Relaxed structures: amorphous Hf73Y16La11 oxide

A learned potential made each cell by melting and quenching, and DFT then relaxed it at 0 K.

A cell of the glass, with its volume free (Hf26La4O67Y6), relaxed in r2SCAN+rVV10:
103
Lattice="11.0492 0 0 0 11.0492 0 0 0 11.0492" pbc="T T T"
Hf 4.432 1.929 0.109
O 8.901 7.107 0.138
Hf 6.844 4.082 0.329
O 7.774 10.924 0.289
O 0.54 3.665 0.45
O 10.438 0.951 0.661
O 5.434 5.372 0.821
O 6.303 8.476 0.822
O 4.904 0.134 0.903
O 6.063 2.442 1.22
Hf 9.855 2.878 1.175
O 8.539 4.526 1.618
O 2.584 5.331 1.603
O 3.154 2.214 1.693
O 10.926 6.518 1.788
O 1.213 10.319 1.766
O 3.889 8.917 1.868
Hf 7.149 0.715 2.086
Hf 1.837 3.607 2.205
Hf 9.023 6.306 2.282
La 1.787 8.063 2.326
O 8.643 1.955 2.549
Y 5.476 7.52 2.67
O 11.016 2.915 2.863
O 8.382 10.378 2.935
Y 10.545 0.212 3.013
La 3.779 0.045 3.127
O 7.565 7.152 3.32
O 6.012 1.016 3.684
O 4.561 5.994 4.01
O 2.27 3.791 4.135
O 1.559 6.674 4.136
O 0.123 9.128 4.127
O 1.425 0.69 4.23
O 9.66 5.677 4.231
O 5.557 9.119 4.207
Y 9.261 3.17 4.36
O 2.971 9.259 4.541
O 7.254 3.974 4.66
O 9.648 1.023 4.903
Y 5.482 2.747 5.075
Hf 2.999 5.634 5.072
La 7.773 9.681 5.067
O 3.764 1.363 5.161
Hf 10.912 7.276 5.173
Y 7.516 6.056 5.368
Hf 1.459 10.097 5.48
Hf 2.137 2.354 5.644
O 9.104 7.869 5.868
O 0.211 3.104 5.967
Hf 4.528 8.884 5.992
O 3.6 3.909 6.22
O 6.175 7.525 6.288
O 3.496 7.037 6.441
O 0.704 5.92 6.465
O 0.602 8.574 6.648
O 5.937 10.34 6.563
O 8.984 3.008 6.704
O 1.083 0.706 6.753
Hf 10.155 1.326 6.829
O 3.03 10.103 6.97
Hf 10.458 4.602 7.098
O 9.358 10.56 7.053
O 5.668 2.204 7.223
O 5.93 4.779 7.301
O 8.639 5.516 7.315
O 2.361 2.5 7.912
Hf 5.344 6.695 7.956
Hf 10.146 9.071 8.069
Hf 5.935 0.314 8.199
Y 7.43 3.426 8.159
Hf 4.256 3.515 8.204
O 4.449 8.454 8.243
Hf 2.39 0.305 8.458
O 7.714 1.12 8.558
La 2.263 7.797 8.555
O 8.275 8.531 8.656
O 0.829 9.992 8.744
O 3.925 5.455 8.793
O 10.545 1.715 8.881
O 10.819 4.326 8.945
O 10.475 7.14 8.913
Hf 8.45 6.514 9.099
O 4.263 1.076 9.151
O 6.552 6.988 9.468
Hf 1.179 3.065 9.655
O 6.072 9.965 9.673
O 5.694 3.237 9.823
O 7.965 4.75 9.846
Hf 9.067 0.845 10.042
O 1.675 5.781 10.056
O 9.805 9.938 10.09
O 2.831 10.017 10.106
O 1.65 1.174 10.237
O 3.175 3.457 10.235
Hf 7.666 9.042 10.573
O 3.694 7.463 10.702
Hf 0.055 6.584 10.799
O 8.409 2.54 10.86
Hf 3.596 5.526 10.912
Hf 0.776 10.418 10.884
O 0.888 8.303 11.01
Hf 4.537 9.288 10.976

A cell of the glass, with its volume free (Hf26La4O67Y6), relaxed in r2SCAN+rVV10:
103
Lattice="11.0932 0 0 0 11.0932 0 0 0 11.0932" pbc="T T T"
Hf 10.419 9.698 0.045
O 1.395 9.735 0.085
Hf 5.279 1.012 0.217
O 0.573 1.525 0.262
O 5.903 8.202 0.263
O 8.809 6.266 0.437
Hf 2.298 0.44 0.639
O 4.084 10.398 0.579
O 8.522 9.141 0.678
Hf 1.836 7.742 0.794
O 6.204 2.722 1.023
O 3.691 1.853 1.196
O 9.008 3.858 1.377
Hf 7.432 7.283 1.408
O 3.818 7.379 1.357
O 6.519 11.082 1.409
Hf 10.044 2.089 1.487
O 5.996 5.85 1.475
O 11.032 8.276 1.569
O 10.286 10.873 1.731
Y 10.442 5.733 2.002
Hf 4.777 9.116 2.007
La 4.23 4.088 2.067
O 1.615 6.307 2.27
Hf 8.243 10.355 2.324
O 0.243 3.442 2.422
O 2.375 8.902 2.52
O 1.78 0.315 2.6
O 8.65 1.261 2.791
O 6.815 8.732 2.825
O 8.828 7.056 2.852
Hf 0.509 9.722 3.091
Y 6.355 1.589 3.172
O 4.656 10.863 3.359
Hf 2.654 7.149 3.795
O 4.41 2.434 3.863
O 4.204 5.594 3.913
O 9.425 9.541 3.851
O 4.507 8.267 3.962
Hf 2.977 0.973 4.065
O 10.163 5.349 4.271
O 7.164 10.899 4.321
Hf 0.45 3.727 4.406
O 7.058 3.041 4.602
Hf 8.305 7.934 4.562
O 1.693 5.531 4.72
O 7.339 6.065 4.659
O 1.055 8.341 4.653
O 0.426 11.053 4.651
O 1.975 2.527 4.835
O 9.847 2.75 4.868
Hf 8.476 4.352 4.907
Hf 5.454 10.003 5.065
Y 9.311 0.591 5.176
Hf 5.416 6.592 5.156
O 3.067 10.694 5.559
O 6.563 8.355 5.694
Y 0.348 6.553 6.148
O 3.628 7.103 6.072
La 3.245 4.248 6.156
O 9.445 7.657 6.195
Hf 1.152 10.044 6.261
O 0.415 4.25 6.448
O 5.493 0.142 6.543
O 5.572 5.106 6.546
O 10.245 10.226 6.719
La 6.281 2.408 6.836
O 8.141 1.11 6.92
O 8.51 4.437 6.866
O 4.043 2.498 7.298
O 1.342 8.274 7.327
O 1.446 0.346 7.664
Y 3.688 0.458 7.914
Hf 10.265 3.979 7.944
Hf 9.429 8.888 7.908
O 2.609 5.539 8.017
Hf 3.178 7.582 7.994
O 10.177 2.016 8.162
Y 6.939 5.57 8.245
O 3.997 9.367 8.165
O 11.022 5.887 8.357
O 8.067 10.118 8.603
O 8.215 7.313 8.697
Hf 8.567 1.024 8.886
O 5.148 6.991 8.858
O 7.271 2.641 9.068
La 6.051 9.233 9.222
Hf 0.72 1.39 9.274
O 0.851 3.471 9.27
O 5.58 0.456 9.457
O 8.961 4.639 9.475
O 10.466 8.386 9.551
O 10.312 11.063 9.638
O 2.682 1.065 9.838
Hf 1.828 5.159 9.779
Hf 9.794 6.485 9.852
O 2.731 7.196 10.053
O 6.262 4.991 10.189
Hf 4.823 6.375 10.825
O 8.822 1.818 10.917
Hf 7.691 3.627 10.907
O 3.414 4.831 10.993
O 0.453 6.108 11.003

A cell of the glass, with its volume free (Hf26La4O67Y6), relaxed in r2SCAN+rVV10:
103
Lattice="11.104 0 0 0 11.104 0 0 0 11.104" pbc="T T T"
O 10.239 6.488 0.109
O 4.515 0.449 0.543
O 7.201 0.674 0.54
O 7.364 6.709 0.512
Hf 11.003 10.169 0.678
Y 0.5 4.837 0.866
O 1.73 10.778 1.083
O 2.772 4.89 1.202
La 9.039 1.97 1.459
O 8.407 4.284 1.632
Hf 6.51 5.051 1.6
O 5.858 3.072 1.727
Hf 8.899 7.522 1.67
O 4.813 8.107 1.704
O 10.714 8.669 1.916
Y 5.713 10.245 1.862
O 2.318 2.014 2.001
Hf 3.412 6.672 2.12
Hf 3.752 3.336 2.288
O 7.977 9.069 2.411
O 4.856 5.318 2.738
O 10.744 0.505 2.757
O 1.479 6.533 2.769
O 11.038 4.144 2.895
Hf 1.982 0.327 3.031
O 7.488 6.281 2.971
O 9.978 6.575 3.161
O 6.953 0.261 3.332
O 3.925 10.841 3.312
Hf 9.046 4.797 3.55
Hf 0.421 8.106 3.645
O 9.035 2.621 3.796
O 2.648 4.186 3.834
O 1.894 9.435 3.815
O 4.469 2.498 4.026
O 3.737 7.326 4.088
O 5.926 8.948 4.244
Hf 7.8 9.776 4.243
Hf 0.945 5.102 4.396
Y 5.825 6.483 4.48
Hf 10.325 1.307 4.612
Hf 3.925 9.267 4.563
O 10.077 9.09 4.659
La 6.73 2.088 4.756
O 1.226 0.985 4.881
O 7.505 4.638 4.935
O 8.73 0.303 5.159
O 10.212 4.606 5.316
O 0.593 6.974 5.395
Hf 3.508 3.322 5.598
O 4.571 5.027 5.856
O 1.697 4.194 6.153
O 8.104 9.127 6.203
O 3.894 9.842 6.448
O 6.424 0.281 6.461
O 6.05 7.172 6.471
Hf 10.361 8.296 6.514
O 5.201 2.499 6.628
O 2.976 1.548 6.707
Hf 8.675 4.718 6.658
O 8.98 6.773 6.7
O 10.457 1.115 6.818
O 7.981 2.746 6.936
O 0.961 9.637 6.997
Hf 1.272 0.499 7.103
Hf 8.264 11.002 7.169
Hf 4.569 0.476 7.399
Hf 4.97 5.865 7.638
Hf 7.38 7.957 7.752
O 7.008 5.02 7.944
Y 0.97 5.2 7.919
Hf 6.396 3.006 8.2
O 9.986 4.29 8.242
O 0.317 7.262 8.192
O 9.586 9.316 8.194
O 3.07 6.199 8.303
O 7.07 9.817 8.512
La 2.483 8.615 8.61
O 4.691 4.178 8.748
O 3.186 10.833 8.803
O 8.345 0.882 8.905
O 5.547 7.449 8.918
O 1.052 1.323 8.965
O 5.397 1.387 9.074
Y 10.174 2.103 9.107
O 8.439 7.115 9.229
Hf 10.227 7.955 9.679
O 1.513 4.584 9.929
O 7.157 3.121 10.138
La 8.536 5.008 10.147
O 0.702 9.154 10.237
Hf 3.465 4.955 10.269
Hf 7.926 10.468 10.278
Y 2.65 1.022 10.652
O 9.871 0.47 10.923
Hf 5.546 7.537 10.937
O 3.832 2.96 11.035
O 10.231 3.331 10.997
O 3.432 7.012 10.955
O 6.385 9.339 11.004
Hf 5.678 1.959 11.064
O 5.389 5.387 11.093
O 9.181 9.061 11.086

A cell of the glass, with its volume free (Hf26La3O64Y5), relaxed in r2SCAN+rVV10:
98
Lattice="10.8482 0 0 0 10.8482 0 0 0 10.8482" pbc="T T T"
O 1.197 7.309 0.287
Hf 1.683 9.285 0.297
O 3.786 9.355 0.486
Hf 10.671 0.899 0.586
O 9.337 5.399 0.759
O 6.02 7.235 0.84
O 8.825 8.819 0.786
Hf 7.589 10.626 0.806
O 6.758 1.673 1.006
O 4.379 3.016 1.023
O 1.711 0.355 1.152
O 1.374 4.801 1.287
Hf 8.08 6.971 1.283
O 10.421 2.803 1.4
Y 8.089 3.564 1.525
Hf 3.423 4.513 1.789
La 4.118 0.697 1.9
Hf 4.516 8.105 1.886
O 6.062 9.737 2.003
O 9.29 0.24 2.074
O 3.216 6.573 2.069
Hf 1.152 6.815 2.275
O 0.559 8.866 2.344
O 7.17 5.433 2.515
O 3.313 9.502 2.944
O 2.272 3.184 3.036
Hf 0.15 3.846 3.036
O 8.106 8.154 3.071
O 10.696 5.762 3.251
Hf 9.605 9.514 3.321
O 8.983 3.515 3.553
O 4.478 4.492 3.613
O 5.362 7.519 3.635
O 1.923 7.462 4.047
Hf 6.43 9.199 4.005
O 5.357 0.078 4.127
Hf 1.737 9.537 4.111
Hf 6.176 5.558 4.239
O 0.132 0.016 4.379
O 2.562 0.841 4.812
O 8.149 10.036 4.766
O 0.193 3.192 4.908
Hf 3.158 3.288 4.862
O 10.466 8.423 4.912
O 2.299 5.034 5.341
O 6.874 4.086 5.437
O 7.385 6.882 5.39
Hf 8.916 3.553 5.632
Hf 2.953 6.894 5.645
O 4.692 2.306 5.7
Hf 4.28 0.166 5.846
Hf 0.713 1.408 5.812
O 2.732 9.068 5.827
O 4.829 6.258 5.863
O 5.654 9.2 6.04
O 7.978 1.71 6.14
O 9.732 5.439 6.146
Hf 9.324 7.415 6.149
O 2.135 2.778 6.607
Hf 7.561 10.587 6.606
Hf 6.151 7.309 6.99
Hf 6.241 2.71 7.076
O 10.295 2.686 7.11
Y 0.803 4.643 7.09
O 5.843 0.617 7.156
O 1.947 6.741 7.336
O 7.815 8.513 7.332
O 0.805 0.451 7.468
Y 1.301 9.244 7.637
O 3.357 0.023 7.667
O 8.11 3.698 7.692
O 10.309 8.03 7.768
O 8.986 10.803 7.917
O 6.725 5.781 8.141
O 4.827 3.212 8.478
Hf 9.076 1.885 8.634
O 4.782 7.404 8.644
La 2.534 1.949 8.777
O 7.038 1.882 8.93
O 10.336 5.316 8.971
O 1.77 4.324 9.225
Hf 8.385 5.045 9.215
La 4.765 9.837 9.17
O 2.445 8.74 9.333
Y 8.996 9.014 9.351
Y 2.49 6.479 9.484
O 0.358 2.137 9.861
Hf 5.756 6.186 9.985
O 7.865 6.916 10.025
O 6.93 9.833 9.969
O 0.192 10.029 10.123
Hf 5.656 2.568 10.236
O 9.028 3.345 10.156
O 4.317 1.024 10.257
O 8.963 0.656 10.383
Hf 0.132 4.122 10.524
O 6.696 4.419 10.541
O 4.029 5.486 10.712

A cell of the glass, with its volume free (Hf25La4O65Y6), relaxed in r2SCAN+rVV10:
100
Lattice="10.9693 0 0 0 10.9693 0 0 0 10.9693" pbc="T T T"
O 9.18 1.119 0.065
O 4.692 5.923 0.214
O 0.174 3.323 0.283
O 2.127 5.53 0.343
Hf 7.265 1.798 0.525
O 3.669 10.269 0.482
O 0.893 0.822 0.641
Hf 2.947 1.165 0.834
O 10.495 5.941 0.911
O 2.255 8.012 0.916
O 6.211 3.695 1.098
Hf 8.806 7.193 1.149
O 8.723 3.257 1.322
Y 5.71 10.046 1.438
O 4.985 1.476 1.471
O 2.868 3.208 1.458
Hf 10.285 1.7 1.662
Hf 1.139 4.418 1.692
Hf 3.539 6.491 1.74
O 7.405 8.538 1.809
O 10.042 8.458 2.084
O 7.519 0.35 2.172
O 7.654 5.911 2.169
O 4.542 8.129 2.421
Hf 4.688 3.313 2.505
La 1.172 9.595 2.652
O 10.236 10.95 2.693
O 2.525 0.516 2.815
O 0.424 2.96 2.896
Hf 7.909 4.099 2.992
O 4.688 5.352 3.029
Hf 8.659 9.668 3.072
O 2.086 5.674 3.167
Y 6.322 7.191 3.443
O 8.914 2.381 3.646
O 6.308 3.083 3.705
O 9.694 4.893 3.805
O 6.561 9.503 4.029
O 3.403 3.141 4.175
O 4.805 0.441 4.304
O 8.574 7.836 4.386
La 7.093 1.085 4.591
Hf 2.919 1.199 4.698
Hf 10.49 3.022 4.769
O 7.161 5.478 4.852
O 0.895 1.433 5.035
Hf 2.779 4.933 5.023
O 0.758 9.554 5.011
O 8.939 10.49 4.965
Hf 9.114 6.1 5.276
Hf 4.917 9.592 5.277
O 1.074 4.139 5.546
O 5.213 7.509 5.505
Hf 10.714 0.032 6.003
O 3.155 10.396 6
O 9.535 1.796 6.155
O 9.485 4.29 6.335
O 4.376 4.657 6.427
O 10.623 6.696 6.418
Y 8.15 8.979 6.356
O 3.421 2.012 6.587
Hf 6.075 5.89 6.576
O 6.183 10.153 6.619
O 2.205 6.088 6.735
O 6.718 1.751 6.866
O 7.742 6.951 7.2
O 6.836 4.155 7.345
La 1.263 8.311 7.269
O 10.082 9.519 7.29
Hf 5.092 2.865 7.397
Hf 0.26 4.922 7.406
Hf 8.427 2.815 7.581
O 0.919 0.509 7.799
Hf 3.009 0.478 7.948
Hf 6.677 0.198 8.432
O 8.536 0.922 8.407
O 1.694 3.856 8.391
O 4.892 1.091 8.451
O 7.592 9.351 8.517
O 3.339 9.568 8.509
O 10.068 3.452 8.612
Y 3.264 5.323 8.648
O 5.555 6.283 8.583
O 10.898 5.964 9.124
O 4.692 3.713 9.164
O 2.519 7.204 9.297
Hf 7.067 7.582 9.281
Y 0.743 2.156 9.456
O 0.621 8.834 9.726
La 9.721 10.14 9.655
O 2.719 1.395 9.773
O 7.479 3.121 9.792
Hf 3.598 8.69 10.236
Hf 6.019 4.688 10.315
O 8.811 8.087 10.35
O 5.587 8.509 10.344
Y 9.412 4.424 10.438
O 7.676 5.902 10.389
O 6.604 0.213 10.478
Hf 0.859 7.032 10.564

A cell of the glass, with its volume free (Hf26La5O67Y5), relaxed in r2SCAN+rVV10:
103
Lattice="11.0965 0 0 0 11.0965 0 0 0 11.0965" pbc="T T T"
Hf 1.127 3.455 0.093
Hf 4.91 4.041 0.24
Hf 1.732 9.098 0.301
O 6.683 8.26 0.438
O 10.134 3.176 0.502
O 3.019 7.49 0.876
O 0.401 10.341 1.067
Hf 4.774 8.704 1.222
O 5.151 2.188 1.288
O 5.714 5.627 1.302
O 5.913 10.452 1.276
O 0.392 7.737 1.409
O 3.205 10.021 1.381
Hf 1.615 6.19 1.63
Hf 6.808 1.029 1.675
O 8.672 0.035 1.927
O 0.814 4.375 1.933
Hf 7.587 6.38 1.865
Y 9.767 9.103 1.872
O 2.549 1.471 1.999
O 3.691 4.272 1.993
O 9.206 5.406 2.258
Hf 10.097 3.705 2.704
O 7.976 8.145 2.73
O 5.118 7.704 2.875
Hf 3.725 2.46 3.178
Hf 4.66 5.642 3.211
O 2.619 6.244 3.315
O 10.955 1.742 3.441
O 8.282 2.892 3.354
La 1.666 10.827 3.418
O 6.471 1.065 3.692
O 6.682 5.971 3.721
O 10.538 9.84 3.752
O 5.189 3.745 4.056
La 8.971 0.435 4.253
O 3.846 0.756 4.364
O 2.312 3.104 4.409
Hf 6.715 7.977 4.373
O 10.912 4.264 4.47
Hf 6.902 3.131 4.817
O 1.881 8.743 4.778
O 4.832 9.162 4.869
Y 1.81 5.189 5.041
O 7.206 9.886 5.039
Hf 5.494 0.025 5.223
O 8.727 7.35 5.163
Hf 0.47 2.421 5.27
O 4.017 6.19 5.376
La 10.743 8.537 5.717
Hf 3.426 8.208 5.822
O 1.016 0.534 5.962
O 9.674 2.053 5.957
O 6.961 4.639 6.096
O 6.628 1.635 6.159
O 0.734 6.497 6.447
O 6.526 7.528 6.394
O 9.201 10.402 6.444
Hf 8.21 6.141 6.678
O 1.291 3.633 6.776
Hf 7.521 9.371 7.131
O 3.044 9.792 7.091
O 5.644 10.422 7.185
Y 5.078 5.54 7.252
O 9.525 4.826 7.429
Hf 9.335 1.002 7.624
O 4.561 3.474 7.684
O 8.962 7.909 7.777
Hf 1.503 10.928 7.832
Hf 0.314 5.201 7.94
O 3.996 7.572 7.866
O 0.266 9.247 7.94
O 2.536 5.39 8.239
O 2.848 1.262 8.319
Hf 2.706 3.222 8.328
O 7.091 5.863 8.439
Hf 4.396 9.56 8.641
O 7.9 10.855 8.585
O 10.916 0.701 8.697
La 6.21 1.84 8.652
O 8.48 2.445 8.687
O 6.551 8.703 8.937
O 0.712 3.674 9.261
Hf 10.328 8.148 9.262
O 10.41 6.161 9.445
Y 8.655 4.414 9.698
Hf 2.992 6.701 9.702
O 1.284 7.846 9.85
O 2.555 10.175 9.758
O 4.755 5.61 9.856
O 5.252 10.979 9.861
Hf 6.343 6.907 9.997
O 6.552 3.571 10.332
O 4.476 8.208 10.263
O 3.332 3.094 10.359
Hf 7.16 10.07 10.45
O 9.223 9.294 10.578
O 7.567 0.92 10.885
O 1.225 1.529 10.906
O 2.064 5.344 10.941
O 7.935 6.11 10.944
La 10.115 0.869 11.027
Y 3.313 0.871 11.09
